Relaxed structures: Ag(001) on KTaO3(110) (cubic perovskite structure)

The metal film is strained to fit the substrate, and the learned potential PET-MAD placed it. DFT then relaxed the substrate's upper half and the film's two nearest planes, with the rest of the film rigid.

The substrate's slab alone (9 K, 27 O and 9 Ta atoms), relaxed in r2SCAN+rVV10:
45
Lattice="-5.6299 0 0 0 -11.9429 0 0 0 27.6572" pbc="T T F"
O -1.664 -9.952 5.5
O -1.664 -5.971 5.5
O -1.664 -1.99 5.5
K -0.127 -7.962 6.349
K -0.127 -3.981 6.349
K -0.127 0 6.349
O -3.111 -7.961 6.815
O -3.111 -3.981 6.815
O -3.111 0 6.815
Ta -2.76 -9.953 6.911
Ta -2.76 -5.972 6.911
Ta -2.76 -1.991 6.911
O -4.484 -9.952 8.116
O -4.484 -5.971 8.116
O -4.484 -1.99 8.116
O -1.571 -9.952 8.311
O -1.571 -5.971 8.311
O -1.571 -1.99 8.311
Ta 0 -9.952 9.638
K -2.815 -7.962 9.638
O 0 -7.962 9.638
Ta 0 -5.971 9.638
K -2.815 -3.981 9.638
O 0 -3.981 9.638
Ta 0 -1.99 9.638
K -2.815 0 9.638
O 0 0 9.638
O -1.574 -9.952 10.961
O -1.574 -5.971 10.961
O -1.574 -1.99 10.961
O -4.489 -9.952 11.164
O -4.489 -5.971 11.164
O -4.489 -1.99 11.164
Ta -2.761 -9.952 12.362
Ta -2.761 -5.971 12.362
Ta -2.761 -1.99 12.362
O -3.111 -7.962 12.457
O -3.111 -3.981 12.457
O -3.111 0 12.457
K -0.128 -7.961 12.93
K -0.128 -3.98 12.93
K -0.128 0 12.93
O -1.669 -9.952 13.775
O -1.669 -5.971 13.775
O -1.669 -1.99 13.775

The strained film alone (32 Ag atoms), relaxed in r2SCAN+rVV10:
32
Lattice="-5.6299 0 0 0 -11.9429 0 0 0 27.6572" pbc="T T F"
Ag -4.21 -10.224 16.109
Ag -1.395 -10.224 16.109
Ag -4.21 -7.238 16.109
Ag -1.395 -7.238 16.109
Ag -4.21 -4.252 16.109
Ag -1.395 -4.252 16.109
Ag -4.21 -1.267 16.109
Ag -1.395 -1.267 16.109
Ag -5.617 -11.716 18.091
Ag -2.802 -11.716 18.091
Ag -5.617 -8.73 18.091
Ag -2.802 -8.73 18.091
Ag -5.617 -5.745 18.091
Ag -2.802 -5.745 18.091
Ag -5.617 -2.759 18.091
Ag -2.802 -2.759 18.091
Ag -4.207 -10.221 20.117
Ag -1.392 -10.221 20.117
Ag -4.207 -7.235 20.117
Ag -1.392 -7.235 20.117
Ag -4.207 -4.25 20.117
Ag -1.392 -4.25 20.117
Ag -4.207 -1.264 20.117
Ag -1.392 -1.264 20.117
Ag -5.614 -11.714 22.155
Ag -2.799 -11.714 22.155
Ag -5.614 -8.728 22.155
Ag -2.799 -8.728 22.155
Ag -5.614 -5.743 22.155
Ag -2.799 -5.743 22.155
Ag -5.614 -2.757 22.155
Ag -2.799 -2.757 22.155
